Relaxed structures from a DFT study of Ta in place of Li at the 180° domain wall on (11-20) in R3c LiNbO3

They can include metastable forms and reference structures, such as a clean host or a free molecule. Learned potentials proposed many of the starting structures, and made any amorphous part.

The defect with the wall at one place (Li43Nb44O132Ta, charge +4), relaxed in r2SCAN+rVV10:
220
Lattice="9.2254 2.9541 0 -9.2254 5.9081 0 4.6119 1.4767 28.1051" pbc="T T T"
O -1.543 2.231 0.303
O 3.084 4.879 0.342
O -6.157 5.199 0.292
O -1.526 7.831 0.34
O 3.17 2.026 0.638
O -1.44 4.977 0.632
Nb -2.815 3.536 1.335
Nb 4.126 3.509 1.274
Li 0.214 3.572 1.34
Li 7.075 3.558 1.324
Nb -7.412 6.466 1.314
Li -4.413 6.526 1.322
Nb -0.506 6.465 1.298
Li 2.482 6.526 1.328
O 0.87 7.923 1.945
O 5.489 4.979 1.95
O 5.482 2.268 2.204
O 0.869 5.226 2.2
O 0.877 1.918 2.259
O -3.739 4.888 2.261
O -1.42 3.389 2.825
O -6.037 6.342 2.831
O 3.195 3.747 2.925
O -1.426 6.686 2.931
O 7.8 3.493 3.172
O 3.189 6.456 3.175
Nb -0.521 2.032 3.826
Li 2.493 2.075 3.821
Nb -5.144 4.995 3.843
Li -2.124 5.023 3.841
Nb 1.79 4.987 3.847
Li 4.768 4.995 3.834
Li 0.166 7.948 3.839
Nb -2.833 7.951 3.858
O 0.887 3.483 4.494
O -3.729 6.44 4.502
O 0.881 0.771 4.736
O -3.728 3.731 4.731
O 5.51 3.397 4.829
O 0.902 6.345 4.829
O 3.205 4.87 5.392
O -1.407 7.822 5.388
O -1.417 2.255 5.482
O -6.033 5.207 5.494
O 3.19 2.006 5.72
O -1.421 4.96 5.722
Nb -2.828 3.501 6.368
Li 0.193 3.546 6.377
Nb 4.09 3.514 6.365
Li 7.088 3.517 6.382
Nb -7.445 6.463 6.373
Li -4.419 6.502 6.383
Nb -0.514 6.466 6.358
Li 2.468 6.467 6.382
O 5.498 4.97 7.045
O 0.885 7.927 7.047
O 5.501 2.26 7.292
O 0.887 5.213 7.294
O 0.89 1.909 7.396
O -3.722 4.859 7.392
O -1.429 3.401 7.964
O 3.179 3.743 8.018
O -6.04 6.359 7.965
O -1.431 6.698 8.014
O 7.8 3.494 8.274
O 3.184 6.449 8.274
Nb -0.496 2.051 8.882
Li 2.516 2.096 8.887
Nb -5.106 5.005 8.874
Li -2.092 5.05 8.881
Nb 1.814 4.98 8.937
Li 4.774 5.03 8.888
Nb -2.793 7.929 8.929
Li 0.163 7.985 8.891
O 0.87 3.493 9.589
O -3.739 6.445 9.585
O 5.398 3.394 9.874
O 9.999 3.702 9.925
O 0.783 6.35 9.881
O 5.389 6.654 9.915
O 3.088 4.817 10.528
O -1.523 7.771 10.531
O 7.729 5.148 10.567
O 3.12 8.102 10.567
O 2.995 2.087 10.861
O -1.615 5.039 10.862
Nb -2.602 3.531 11.38
Nb -7.206 6.48 11.386
Li 1.361 3.537 11.521
Li 8.279 3.493 11.501
Nb 4.343 3.584 11.46
Li 3.659 6.443 11.507
Li -3.252 6.494 11.516
Nb -0.272 6.544 11.471
O 5.275 5.074 12.157
O 0.669 8.026 12.169
O 0.701 1.877 12.444
O -3.917 4.835 12.434
O 5.254 2.222 12.506
O 0.636 5.174 12.516
O 2.955 3.71 13.053
O -1.66 6.654 13.051
O -1.679 3.322 13.163
O -6.288 6.297 13.166
O 7.581 3.59 13.392
O 2.957 6.552 13.401
Li -0.99 5.01 13.94
Li 3.661 2.093 13.961
Nb 2.042 5.042 14
Li 5.937 5.066 13.975
Nb 8.917 5.13 13.966
Nb -2.569 7.996 13.998
Li 1.307 8.011 14.019
Nb 4.304 8.095 13.965
O 0.607 3.622 14.731
O -3.993 6.58 14.728
O 5.263 3.423 14.96
O 0.631 6.371 14.989
O 5.196 6.664 15.05
O 9.787 3.701 15.096
O 7.509 5.187 15.647
O 2.894 8.154 15.644
O 2.887 4.843 15.717
O -1.702 7.815 15.704
O 2.938 2.164 15.898
O -1.708 5.085 15.912
Nb 11.194 3.646 16.419
Nb -0.417 6.419 16.51
Nb 6.494 6.483 16.467
Nb 4.341 3.613 16.551
Li 8.183 3.556 16.559
Li 1.316 3.659 16.573
Li 3.487 6.537 16.586
Li -3.363 6.608 16.613
O 5.186 5.146 17.309
O 0.563 8.063 17.408
O 9.823 4.907 17.547
O 5.189 7.878 17.497
O 5.145 2.27 17.597
O 0.553 5.241 17.617
O 2.884 3.719 18.171
O 7.49 6.425 18.236
O -1.771 6.727 18.165
O 2.752 9.242 18.278
O 7.489 3.68 18.483
O 2.758 6.66 18.547
Nb 8.739 5.235 19.03
Li 3.609 2.109 19.164
Nb 6.588 2.156 19.172
Nb 1.971 4.923 19.199
Li 5.799 5.055 19.207
Li -1.083 5.183 19.165
Nb 4.396 8.029 19.152
Ta 1.323 8.062 19.184
O -4.059 6.608 19.846
O 0.562 3.678 19.856
O 0.561 6.5 20.008
O 5.161 3.4 20.062
O 9.769 3.654 20.063
O 5.178 6.681 20.136
O 2.751 8.198 20.645
O 7.505 5.233 20.715
O 2.893 4.916 20.799
O -1.723 7.859 20.787
O 2.866 2.167 21.032
O -1.714 5.133 21.038
Li 8.168 3.642 21.715
Li 3.595 6.578 21.733
Li 1.265 3.607 21.777
Nb 4.326 3.59 21.763
Li -3.375 6.544 21.752
Nb 6.64 6.569 21.761
Nb 11.188 3.729 21.881
Nb -0.417 6.559 21.909
O 5.231 5.108 22.376
O 0.608 8.061 22.366
O 9.786 4.857 22.594
O 5.19 7.81 22.607
O 5.213 2.246 22.697
O 0.602 5.215 22.672
O 2.888 3.73 23.245
O -1.724 6.672 23.289
O 7.548 6.368 23.364
O 2.956 9.345 23.383
O 7.532 3.628 23.593
O 2.913 6.601 23.606
Li 3.652 2.165 24.307
Li 5.899 5.048 24.298
Li -0.956 5.059 24.337
Nb 2.043 5.092 24.301
Li 1.33 7.951 24.338
Nb 4.363 7.995 24.324
Nb 6.587 2.205 24.365
Nb 8.9 5.049 24.388
O 0.646 3.595 24.91
O -3.953 6.55 24.938
O 5.234 3.358 25.164
O 0.619 6.282 25.167
O 9.878 3.706 25.259
O 5.266 6.652 25.268
O 7.566 5.162 25.833
O 2.954 8.131 25.825
O 2.991 4.835 25.89
O -1.623 7.796 25.894
O 12.194 5.079 26.151
O 7.581 8.023 26.163
Li 1.349 3.51 26.81
Li 8.279 3.521 26.831
Li -3.233 6.47 26.818
Li 3.617 6.491 26.8
Nb 2.043 9.499 26.842
Nb 4.303 3.551 26.941
Nb -0.271 6.499 26.891
Nb 6.619 6.571 26.876
O 5.295 5.05 27.472
O 0.685 8.009 27.461
O 5.404 2.205 27.756
O 10.005 4.826 27.794
O 0.798 5.159 27.764
O 5.394 7.782 27.789

The defect with the wall at one place (Li43Nb44O132Ta, charge +4), relaxed in r2SCAN+rVV10:
220
Lattice="9.2254 2.9541 0 -9.2254 5.9081 0 4.6119 1.4767 28.1051" pbc="T T T"
O -1.588 2.299 0.31
O 2.997 4.923 0.349
O -6.203 5.254 0.313
O -1.619 7.877 0.348
O 3.115 2.078 0.644
O -1.495 5.029 0.644
Nb -2.843 3.533 1.244
Nb 4.102 3.586 1.162
Nb -0.518 6.545 1.169
Nb 1.772 0.573 1.254
Li 0.14 3.579 1.303
Li 7.067 3.628 1.291
Li -4.472 6.531 1.299
Li 2.448 6.578 1.285
O 5.45 4.997 1.94
O 0.831 7.953 1.952
O 5.417 2.282 2.217
O 0.8 5.24 2.226
O 0.864 1.941 2.3
O -3.754 4.894 2.289
O -1.456 3.407 2.836
O -6.065 6.37 2.834
O 3.177 3.794 2.946
O -1.438 6.728 2.948
O 7.767 3.519 3.186
O 3.143 6.481 3.177
Li 2.49 2.106 3.724
Li -2.162 5.024 3.745
Nb -2.805 7.884 3.748
Nb -0.542 2.074 3.785
Nb 1.808 4.94 3.75
Nb -5.158 5.029 3.783
Li 4.789 5.004 3.759
Li 0.194 7.967 3.803
O 0.891 3.496 4.515
O -3.734 6.445 4.511
O -3.764 3.693 4.745
O 0.868 0.746 4.773
O 5.528 3.406 4.833
O 0.937 6.37 4.88
O 3.214 4.883 5.432
O -1.396 7.825 5.428
O -1.388 2.274 5.502
O -6.024 5.21 5.488
O 3.207 2.031 5.697
O -1.44 4.953 5.683
Nb -0.47 6.425 6.203
Nb 1.915 0.698 6.295
Nb -2.842 3.503 6.336
Nb 4.23 3.588 6.251
Li 2.54 6.515 6.344
Li 0.185 3.459 6.359
Li 7.24 3.533 6.372
Li -4.365 6.417 6.397
O 5.537 4.925 7.093
O 0.935 7.916 7.193
O 5.534 2.192 7.282
O 0.9 5.163 7.333
O 0.945 1.876 7.401
O -3.647 4.846 7.382
O -5.956 6.298 7.949
O -1.385 3.397 7.955
O 3.233 3.647 8.02
O -1.254 6.737 8.063
O 7.965 3.411 8.332
O 3.235 6.39 8.269
Nb 1.984 4.835 8.815
Nb 6.327 2.043 8.937
Li -2.112 5.007 8.948
Li 2.581 1.934 8.95
Nb -0.474 2.193 8.984
Nb -5.09 4.961 8.957
Li 4.923 5.016 8.993
Ta 0.175 7.916 8.969
O 0.936 3.438 9.641
O -3.669 6.417 9.631
O 10.162 3.571 9.791
O 0.954 6.416 9.848
O 5.562 6.671 9.847
O 5.545 3.389 9.921
O -1.254 7.782 10.43
O 3.218 4.838 10.5
O 7.83 5.156 10.583
O 3.222 8.12 10.572
O 3.212 1.983 10.822
O -1.369 4.95 10.817
Nb 4.082 3.502 11.547
Li 7.127 3.494 11.518
Li 2.553 6.43 11.5
Li -4.353 6.481 11.536
Nb 6.397 6.481 11.548
Li 0.232 3.51 11.561
Nb -0.466 6.342 11.666
Nb 1.914 9.42 11.693
O 5.491 4.962 12.161
O 0.89 7.917 12.151
O 5.533 2.261 12.392
O 0.936 5.214 12.379
O 0.895 1.902 12.457
O -3.716 4.872 12.482
O -1.391 3.386 13.029
O 3.174 3.703 13.149
O -6.005 6.353 13.073
O -1.459 6.634 13.168
O 7.81 3.469 13.391
O 3.19 6.443 13.378
Li 2.453 2.058 14.122
Nb 6.36 2.076 14.109
Li -2.154 4.952 14.092
Li 4.823 5.023 14.082
Nb 8.68 4.979 14.087
Nb 4.136 7.866 14.15
Li 0.167 8.029 14.123
Nb 1.822 5.022 14.173
O 0.851 3.523 14.694
O -3.775 6.476 14.723
O 5.488 6.714 14.948
O 10.103 3.79 14.951
O 0.844 6.366 15.043
O 5.457 3.419 15.053
O 3.155 4.909 15.617
O -1.457 7.849 15.609
O 7.731 5.236 15.674
O 3.12 8.184 15.678
O 3.142 2.048 15.947
O -1.472 4.992 15.935
Li 0.148 3.608 16.594
Li 7.106 3.58 16.584
Nb -0.545 6.48 16.626
Li -4.495 6.556 16.602
Li 2.445 6.551 16.615
Nb 4.104 3.5 16.66
Nb 10.994 3.573 16.675
Nb 6.419 6.521 16.726
O 0.812 7.971 17.245
O 5.427 5.022 17.256
O 9.925 4.913 17.548
O 5.318 7.867 17.54
O 5.328 2.289 17.573
O 0.717 5.246 17.578
O 3.026 3.716 18.23
O 7.654 6.364 18.191
O -1.59 6.672 18.229
O 3.042 9.304 18.181
O 7.551 3.617 18.52
O 2.941 6.568 18.526
Li 3.63 2.069 19.216
Nb 6.617 2.13 19.186
Li -0.964 5.037 19.212
Li 5.897 5.024 19.229
Nb 1.986 5.087 19.163
Nb 8.927 5.059 19.223
Li 1.3 7.977 19.211
Nb 4.298 8.037 19.203
O 0.622 3.616 19.839
O -3.985 6.58 19.834
O 5.242 3.369 20.087
O 9.851 3.706 20.149
O 0.629 6.327 20.092
O 5.234 6.677 20.146
O 7.531 5.205 20.712
O 2.922 8.161 20.718
O 2.917 4.848 20.812
O -1.688 7.818 20.819
O 2.922 2.139 21.062
O -1.688 5.102 21.059
Li 1.343 3.599 21.722
Nb 4.322 3.608 21.735
Li 8.236 3.571 21.728
Li 3.619 6.52 21.708
Li -3.279 6.555 21.727
Nb -0.281 6.552 21.746
Nb 6.633 6.563 21.714
Nb 2.03 9.508 21.731
O 5.225 5.112 22.381
O 0.616 8.063 22.389
O 9.839 4.864 22.618
O 5.23 7.823 22.622
O 5.21 2.249 22.716
O 0.602 5.197 22.716
O 2.906 3.725 23.278
O -1.707 6.68 23.275
O 7.53 6.34 23.368
O 2.92 9.296 23.38
O 7.533 3.634 23.608
O 2.922 6.588 23.606
Nb 6.627 2.129 24.246
Li 3.644 2.128 24.268
Li 5.919 5.048 24.264
Li -0.975 5.078 24.268
Nb 2.022 5.082 24.253
Nb 8.94 5.093 24.255
Li 1.305 8.001 24.271
Nb 4.332 8.04 24.26
O 0.614 3.623 24.931
O -3.998 6.575 24.934
O 5.224 3.381 25.181
O 0.611 6.334 25.178
O 9.835 3.735 25.278
O 5.222 6.685 25.281
O 7.54 5.193 25.85
O 2.934 4.851 25.904
O -1.682 7.804 25.901
O 2.927 8.143 25.852
O 12.154 5.099 26.16
O 7.538 8.054 26.161
Li 8.205 3.545 26.769
Li 1.338 3.564 26.776
Nb 4.298 3.614 26.825
Li -3.276 6.517 26.778
Li 3.597 6.498 26.774
Nb 6.608 6.543 26.769
Nb -0.32 6.572 26.818
Nb 1.993 9.498 26.762
O 5.242 5.101 27.476
O 0.626 8.057 27.472
O 5.329 2.244 27.768
O 9.947 4.893 27.802
O 0.715 5.2 27.761
O 5.338 7.846 27.811

The defect with the wall at one place (Li43Nb44O132Ta, charge +4), relaxed in r2SCAN+rVV10:
220
Lattice="9.2254 2.9541 0 -9.2254 5.9081 0 4.6119 1.4767 28.1051" pbc="T T T"
O -1.582 2.286 0.305
O 3.026 4.917 0.346
O -6.191 5.237 0.302
O -1.588 7.871 0.346
O 3.12 2.063 0.631
O -1.495 5.019 0.632
Nb 4.087 3.558 1.213
Nb -0.525 6.512 1.211
Nb 1.774 0.573 1.277
Nb -2.829 3.514 1.269
Li 0.166 3.584 1.299
Li 7.048 3.602 1.288
Li -4.445 6.54 1.3
Li 2.429 6.559 1.286
O 0.842 7.951 1.95
O 5.451 4.995 1.95
O 5.419 2.283 2.208
O 0.806 5.237 2.208
O 0.842 1.944 2.269
O -3.771 4.896 2.269
O -1.459 3.424 2.833
O -6.071 6.378 2.831
O 3.165 3.785 2.93
O -1.444 6.743 2.932
O 7.75 3.534 3.169
O 3.135 6.488 3.166
Nb -0.547 2.071 3.777
Li 2.474 2.108 3.789
Nb -5.151 5.021 3.762
Nb 1.77 4.976 3.79
Li 4.75 4.986 3.8
Li -2.136 5.064 3.782
Nb -2.845 7.932 3.792
Li 0.133 7.942 3.795
O 0.87 3.493 4.496
O -3.743 6.447 4.495
O 0.839 0.768 4.733
O -3.773 3.721 4.73
O 5.495 3.396 4.844
O 0.883 6.351 4.845
O 3.182 4.894 5.397
O -1.431 7.846 5.405
O -1.423 2.287 5.487
O -6.036 5.238 5.486
O 3.157 2.031 5.726
O -1.452 4.983 5.722
Nb -2.836 3.493 6.312
Li 0.189 3.547 6.341
Nb 4.093 3.542 6.301
Li 7.074 3.544 6.342
Nb -7.441 6.428 6.307
Li -4.428 6.499 6.337
Nb -0.513 6.493 6.297
Li 2.47 6.487 6.349
O 5.499 4.975 7.04
O 0.882 7.928 7.054
O 5.477 2.247 7.314
O 0.864 5.205 7.317
O 0.888 1.903 7.402
O -3.736 4.863 7.396
O -1.443 3.416 7.972
O 3.199 3.783 8.021
O -6.057 6.381 7.974
O -1.421 6.704 8.025
O 7.78 3.509 8.277
O 3.161 6.471 8.297
Nb -0.481 2.074 8.81
Li 2.54 2.138 8.795
Nb -5.106 5.04 8.829
Li -2.123 5.042 8.831
Li 4.761 5.001 8.841
Nb 1.825 4.967 8.903
Nb -2.762 7.898 8.878
Li 0.173 7.941 8.899
O 0.877 3.479 9.592
O -3.737 6.441 9.598
O 5.426 3.401 9.889
O 0.806 6.343 9.925
O 5.381 6.628 9.894
O 9.956 3.657 9.95
O -1.492 7.775 10.547
O 3.088 4.802 10.57
O 7.726 5.153 10.564
O 3.113 8.123 10.573
O 3.006 2.099 10.818
O -1.63 5.013 10.82
Nb 6.529 6.367 11.342
Nb -7.212 6.521 11.308
Nb 4.362 3.562 11.422
Nb -0.419 6.369 11.386
Li 8.263 3.485 11.478
Li 1.357 3.571 11.502
Li -3.347 6.511 11.532
Li 3.474 6.457 11.523
O 5.295 5.073 12.211
O 0.665 8.024 12.298
O -3.932 4.837 12.404
O 0.688 1.885 12.454
O 5.205 2.208 12.502
O 0.629 5.203 12.533
O -1.693 6.693 13.04
O -1.648 3.425 13.131
O 2.954 3.683 13.061
O -6.386 6.226 13.197
O 7.553 3.634 13.377
O 2.828 6.614 13.459
Nb 8.8 5.199 13.922
Li 3.659 2.054 14.049
Nb 6.624 2.123 14.038
Nb 4.454 7.991 14.032
Nb 2.006 4.881 14.072
Li 5.864 5.023 14.116
Li -1.015 5.141 14.052
Ta 1.384 8.022 14.086
O -4.004 6.565 14.738
O 0.618 3.632 14.763
O 0.607 6.472 14.916
O 5.215 3.371 14.96
O 9.816 3.607 14.965
O 5.21 6.639 15.042
O 7.545 5.203 15.606
O 2.793 8.164 15.566
O 2.913 4.881 15.701
O -1.705 7.822 15.677
O 2.9 2.144 15.925
O -1.678 5.107 15.927
Nb 4.347 3.586 16.637
Li 8.175 3.608 16.614
Li -3.359 6.545 16.64
Nb 6.668 6.545 16.634
Li 3.607 6.551 16.622
Li 1.292 3.609 16.667
Nb 11.214 3.708 16.759
Nb -0.402 6.554 16.798
O 5.247 5.097 17.269
O 0.61 8.055 17.268
O 9.805 4.852 17.487
O 5.216 7.808 17.499
O 5.214 2.241 17.597
O 0.608 5.208 17.574
O 2.904 3.726 18.155
O -1.718 6.675 18.191
O 7.547 6.359 18.256
O 2.954 9.335 18.279
O 7.52 3.63 18.5
O 2.911 6.603 18.504
Li 3.641 2.146 19.212
Li -0.977 5.043 19.236
Nb 2.052 5.076 19.186
Li 5.915 5.059 19.182
Li 1.345 7.966 19.22
Nb 4.378 7.986 19.195
Nb 6.586 2.187 19.254
Nb 8.922 5.046 19.255
O 0.627 3.611 19.806
O -3.976 6.563 19.834
O 5.209 3.379 20.07
O 9.857 3.706 20.136
O 0.596 6.313 20.059
O 5.248 6.652 20.151
O 7.548 5.193 20.728
O 2.937 8.153 20.721
O 2.942 4.88 20.803
O -1.675 7.834 20.811
O 2.916 2.152 21.059
O -1.696 5.098 21.07
Li 1.341 3.558 21.742
Li -3.27 6.507 21.75
Nb -0.254 6.523 21.747
Li 3.639 6.543 21.738
Nb 2.063 9.487 21.737
Nb 4.319 3.578 21.801
Li 8.278 3.572 21.769
Nb 6.65 6.553 21.765
O 5.25 5.087 22.389
O 0.638 8.047 22.373
O 9.841 4.838 22.624
O 5.232 7.788 22.628
O 5.235 2.224 22.699
O 0.625 5.176 22.698
O 2.923 3.726 23.268
O -1.685 6.68 23.265
O 7.558 6.346 23.382
O 2.948 9.302 23.377
O 7.538 3.631 23.615
O 2.925 6.584 23.609
Li 3.65 2.118 24.3
Li 5.946 5.022 24.305
Li -0.959 5.081 24.29
Nb 2.023 5.096 24.292
Nb 8.967 5.064 24.284
Nb -2.567 8.025 24.276
Li 1.314 7.989 24.291
Nb 4.341 8.021 24.297
O 0.646 3.605 24.934
O -3.969 6.56 24.932
O 5.231 3.353 25.175
O 0.621 6.308 25.173
O 9.851 3.71 25.281
O 5.236 6.667 25.281
O 7.553 5.19 25.846
O 2.942 8.144 25.844
O 2.965 4.849 25.9
O -1.646 7.802 25.902
O 12.162 5.095 26.161
O 7.55 8.049 26.156
Li 1.347 3.531 26.8
Li 8.231 3.549 26.786
Nb 4.32 3.586 26.843
Li -3.27 6.487 26.802
Li 3.625 6.501 26.793
Nb 6.625 6.545 26.798
Nb 2.007 9.503 26.802
Nb -0.306 6.54 26.861
O 5.263 5.077 27.474
O 0.653 8.029 27.474
O 5.348 2.222 27.762
O 9.964 4.862 27.808
O 0.736 5.175 27.76
O 5.351 7.819 27.81

The defect with the wall at one place (Li43Nb44O132Ta, charge +4), relaxed in r2SCAN+rVV10:
220
Lattice="9.2254 2.9541 0 -9.2254 5.9081 0 4.6119 1.4767 28.1051" pbc="T T T"
O -1.581 2.282 0.305
O -6.188 5.232 0.299
O -1.592 7.872 0.35
O 3.022 4.918 0.352
O 3.117 2.061 0.632
O -1.5 5.018 0.633
Nb 4.085 3.557 1.213
Nb -0.533 6.512 1.219
Nb 1.762 0.586 1.29
Nb -2.834 3.517 1.276
Li 0.149 3.581 1.304
Li 7.049 3.605 1.294
Li -4.46 6.537 1.303
Li 2.421 6.564 1.287
O 0.839 7.948 1.947
O 5.448 4.992 1.951
O 5.408 2.281 2.211
O 0.794 5.235 2.212
O 0.834 1.943 2.264
O -3.779 4.894 2.266
O -1.464 3.425 2.83
O -6.076 6.378 2.827
O 3.157 3.788 2.935
O -1.452 6.745 2.936
O 7.737 3.531 3.174
O 3.121 6.488 3.168
Nb -0.573 2.073 3.802
Li 2.464 2.108 3.792
Nb -5.163 5.019 3.77
Nb 1.762 4.973 3.788
Li 4.751 4.99 3.802
Li -2.148 5.061 3.786
Nb -2.862 7.937 3.798
Li 0.124 7.95 3.788
O 0.858 3.493 4.494
O -3.755 6.448 4.499
O 0.827 0.769 4.726
O -3.787 3.723 4.724
O 5.474 3.395 4.85
O 0.866 6.35 4.853
O 3.16 4.906 5.409
O -1.452 7.857 5.416
O -1.442 2.294 5.481
O -6.056 5.246 5.478
O 3.142 2.041 5.727
O -1.466 4.992 5.728
Nb -2.885 3.536 6.339
Li 0.144 3.552 6.335
Nb 4.066 3.558 6.31
Li 7.045 3.577 6.33
Nb -7.463 6.446 6.311
Li -4.471 6.486 6.347
Nb -0.525 6.506 6.29
Li 2.46 6.509 6.353
O 5.488 4.974 7.04
O 0.872 7.932 7.056
O 5.457 2.24 7.314
O 0.844 5.201 7.333
O 0.871 1.924 7.381
O -3.766 4.872 7.385
O -1.449 3.422 7.953
O 3.2 3.775 8.043
O -6.066 6.38 7.959
O -1.414 6.704 8.042
O 7.758 3.517 8.269
O 3.142 6.472 8.296
Nb -0.513 2.071 8.798
Li 2.508 2.118 8.82
Li -2.159 5.035 8.845
Nb -5.186 5.043 8.888
Nb 1.788 4.962 8.907
Li 4.753 4.986 8.858
Nb -2.784 7.881 8.851
Li 0.196 7.914 8.931
O 0.885 3.466 9.608
O -3.732 6.426 9.588
O 5.44 6.646 9.832
O 10.045 3.681 9.86
O 5.523 3.376 9.959
O 0.911 6.331 10.013
O 3.196 4.845 10.541
O -1.402 7.81 10.512
O 7.785 5.228 10.572
O 3.147 8.192 10.603
O 3.149 2.034 10.827
O -1.484 4.962 10.794
Nb 6.452 6.414 11.343
Nb 1.88 0.732 11.361
Li 7.353 3.521 11.408
Li 0.235 3.55 11.445
Nb 4.286 3.583 11.418
Nb -0.504 6.429 11.424
Li -4.288 6.517 11.414
Li 2.533 6.484 11.406
O 5.454 5.01 12.201
O 0.803 7.986 12.282
O -3.823 4.874 12.397
O 0.746 1.896 12.462
O 5.309 2.208 12.498
O 0.722 5.206 12.523
O -1.508 3.42 13.078
O 3.099 3.655 13.104
O -1.558 6.676 13.089
O -6.304 6.208 13.202
O 7.576 3.604 13.39
O 2.874 6.585 13.468
Nb 2.022 4.824 14.021
Nb 8.767 5.157 14.004
Nb -2.609 7.994 14.028
Nb 4.482 7.954 14.009
Li 3.687 2.005 14.079
Li 5.829 4.965 14.136
Li -0.926 5.117 14.082
Ta 1.444 7.983 14.102
O -3.97 6.523 14.736
O 0.655 3.598 14.76
O 0.64 6.454 14.93
O 5.254 3.331 14.987
O 9.859 3.579 14.957
O 5.241 6.605 15.019
O 7.558 5.191 15.595
O 2.833 8.144 15.575
O 2.925 4.858 15.687
O -1.698 7.792 15.689
O 2.924 2.121 15.925
O -1.651 5.078 15.923
Nb 4.342 3.588 16.64
Li 8.156 3.577 16.632
Li 3.577 6.525 16.612
Li -3.353 6.566 16.647
Li 1.314 3.622 16.664
Nb 6.65 6.573 16.662
Nb 11.225 3.7 16.761
Nb -0.393 6.557 16.796
O 5.26 5.09 17.268
O 0.624 8.05 17.274
O 9.817 4.845 17.484
O 5.233 7.797 17.491
O 5.209 2.24 17.611
O 0.611 5.203 17.581
O 2.904 3.72 18.156
O -1.713 6.666 18.192
O 7.558 6.351 18.251
O 2.967 9.325 18.279
O 7.524 3.625 18.504
O 2.919 6.595 18.5
Li 3.648 2.146 19.21
Li -0.962 5.044 19.238
Li 5.92 5.039 19.191
Nb 2.052 5.072 19.188
Li 1.348 7.957 19.225
Nb 4.372 7.976 19.211
Nb 6.587 2.18 19.255
Nb 8.933 5.035 19.258
O 0.632 3.601 19.809
O -3.968 6.546 19.835
O 5.213 3.367 20.077
O 9.865 3.695 20.135
O 0.601 6.306 20.062
O 5.254 6.641 20.146
O 7.555 5.188 20.726
O 2.947 8.145 20.719
O 2.946 4.875 20.803
O -1.672 7.827 20.813
O 2.919 2.143 21.059
O -1.693 5.09 21.07
Li 3.639 6.532 21.747
Nb 2.065 9.485 21.746
Li 1.343 3.553 21.751
Nb 4.317 3.572 21.812
Li 8.276 3.564 21.774
Li -3.263 6.501 21.758
Nb -0.254 6.516 21.753
Nb 6.656 6.546 21.77
O 5.255 5.082 22.388
O 0.643 8.04 22.374
O 9.845 4.828 22.626
O 5.236 7.78 22.628
O 5.235 2.217 22.702
O 0.625 5.17 22.699
O 2.923 3.724 23.267
O -1.684 6.676 23.265
O 7.565 6.343 23.383
O 2.954 9.298 23.378
O 7.538 3.627 23.617
O 2.926 6.582 23.611
Li 3.651 2.118 24.307
Li 5.945 5.014 24.312
Li -0.957 5.082 24.297
Nb 2.019 5.099 24.304
Nb 8.968 5.057 24.291
Nb -2.567 8.022 24.282
Li 1.31 7.979 24.298
Nb 4.345 8.013 24.3
O 0.651 3.595 24.937
O -3.965 6.551 24.934
O 5.231 3.345 25.178
O 0.621 6.297 25.175
O 9.851 3.703 25.283
O 5.237 6.659 25.282
O 7.555 5.188 25.848
O 2.946 8.14 25.847
O 2.969 4.845 25.902
O -1.642 7.799 25.902
O 12.16 5.09 26.164
O 7.548 8.043 26.158
Li 1.351 3.526 26.806
Li 8.231 3.545 26.79
Li -3.271 6.482 26.81
Li 3.627 6.497 26.8
Nb 6.623 6.543 26.805
Nb 2.008 9.496 26.806
Nb 4.319 3.579 26.852
Nb -0.313 6.535 26.878
O 5.264 5.072 27.477
O 0.655 8.025 27.475
O 5.351 2.215 27.761
O 9.958 4.858 27.81
O 0.738 5.168 27.759
O 5.346 7.812 27.812
